Relaxed crystal structures

Fe3NiP2 (Pmm2), relaxed in r2SCAN:
{"group": "Pmm2", "cell": {"a": 3.409, "b": 10.039, "c": 5.814}, "sites": [["Ni", "1a", 0, 0, 0.252], ["Ni", "2g", 0, 0.1295, 0.8658], ["Fe", "1b", 0, 0.5, 0.7478], ["Fe", "2g", 0, 0.6289, 0.3657], ["Fe", "1c", 0.5, 0, 0.5922], ["Fe", "2h", 0.5, 0.2955, 0.6935], ["Fe", "1d", 0.5, 0.5, 0.0793], ["Fe", "2h", 0.5, 0.7979, 0.1999], ["P", "2g", 0, 0.3361, -0.0053], ["P", "2g", 0, 0.8336, 0.493], ["P", "1c", 0.5, 0, -0.0083], ["P", "1d", 0.5, 0.5, 0.4917]]}
